Relaxed point defects in WB3 (R-3m)

Each is one defect in a periodic cell, named by the atoms that it adds and removes. Nearby atoms may have rearranged, and its site needn't be the most stable one. Unless it was free, the lattice is the bulk crystal's, which may come from another functional.

Si in place of one B atom (B71SiW24), relaxed in r2SCAN:
96
Lattice="0 0 -9.3782 5.1966 9.0009 0 5.1966 -9.0009 0" pbc="T T T"
B 6.93 -5.982 -9.367
B 4.339 -4.5 -9.372
B 8.649 -3.004 -9.376
B 6.093 -1.51 -9.371
B 9.476 -1.52 -9.372
B 3.649 0.001 -9.377
B 8.639 0.001 -9.377
B 4.375 1.536 -9.361
B 3.475 2.997 -9.373
B 6.925 2.999 -9.376
B 6.053 4.487 -9.375
B 5.963 -7.373 -9.316
W 5.206 -2.996 -7.811
W 5.236 0.013 -7.79
W 10.337 -0.009 -7.786
W 7.788 1.502 -7.804
W 2.638 1.563 -7.761
W 2.602 4.508 -7.804
W 7.791 4.502 -7.815
W 5.178 5.992 -7.811
B 4.327 -4.504 -6.255
B 1.74 -2.993 -6.26
B 3.457 -2.995 -6.259
B 0.865 -1.488 -6.254
B 4.332 -1.487 -6.256
B 1.73 0 -6.253
B 4.339 -7.495 -6.244
B 6.056 -7.496 -6.239
B 3.47 -5.986 -6.25
B 6.926 -5.981 -6.232
B 6.069 -4.504 -6.25
B 6.941 -2.999 -6.248
B 8.652 -3.002 -6.242
B 6.075 -1.491 -6.245
B 9.517 -1.497 -6.239
B 3.479 0.001 -6.243
B 6.93 -0.005 -6.233
B 8.663 -0.005 -6.235
B 4.356 1.506 -6.225
B 6.062 1.505 -6.234
B 3.476 3.024 -6.222
B 6.928 3.016 -6.244
B 4.33 4.497 -6.239
B 6.069 4.497 -6.248
W 5.2 -6 -4.685
W 5.201 -3.002 -4.701
W 2.6 -1.497 -4.692
W 7.8 -1.508 -4.684
W 2.6 1.5 -4.684
W 7.8 1.51 -4.693
W 5.201 3.005 -4.675
W 5.2 6.003 -4.691
B 3.476 -3.021 -3.155
B 4.356 -1.503 -3.151
B 4.33 -4.494 -3.137
B 6.069 -4.494 -3.129
B 6.928 -3.013 -3.132
B 6.062 -1.502 -3.142
B 1.73 0.003 -3.123
B 3.479 0.002 -3.134
B 6.93 0.008 -3.143
B 8.663 0.008 -3.141
B 0.865 1.491 -3.123
B 4.332 1.49 -3.12
B 6.075 1.494 -3.131
B 9.517 1.5 -3.137
B 1.74 2.996 -3.117
B 3.457 2.998 -3.118
B 6.941 3.002 -3.128
B 8.652 3.005 -3.134
B 4.327 4.507 -3.121
B 6.069 4.507 -3.127
B 3.47 5.989 -3.126
B 6.926 5.984 -3.144
B 4.339 7.497 -3.133
B 6.056 7.499 -3.137
W 5.178 -5.989 -1.565
W 2.602 -4.505 -1.572
W 7.791 -4.499 -1.561
W 2.638 -1.56 -1.615
W 7.788 -1.499 -1.572
W 5.236 -0.01 -1.586
W 10.337 0.012 -1.59
W 5.206 2.999 -1.565
B 5.963 7.376 -0.06
B 6.053 -4.484 -0.002
B 3.475 -2.994 -0.003
B 6.925 -2.996 0
B 4.375 -1.533 -0.015
Si 1.793 0.001 0.001
B 6.941 0.001 0.001
B 6.093 1.513 -0.005
B 9.476 1.522 -0.004
B 8.649 3.007 0
B 4.339 4.503 -0.004
B 6.93 5.985 -0.01
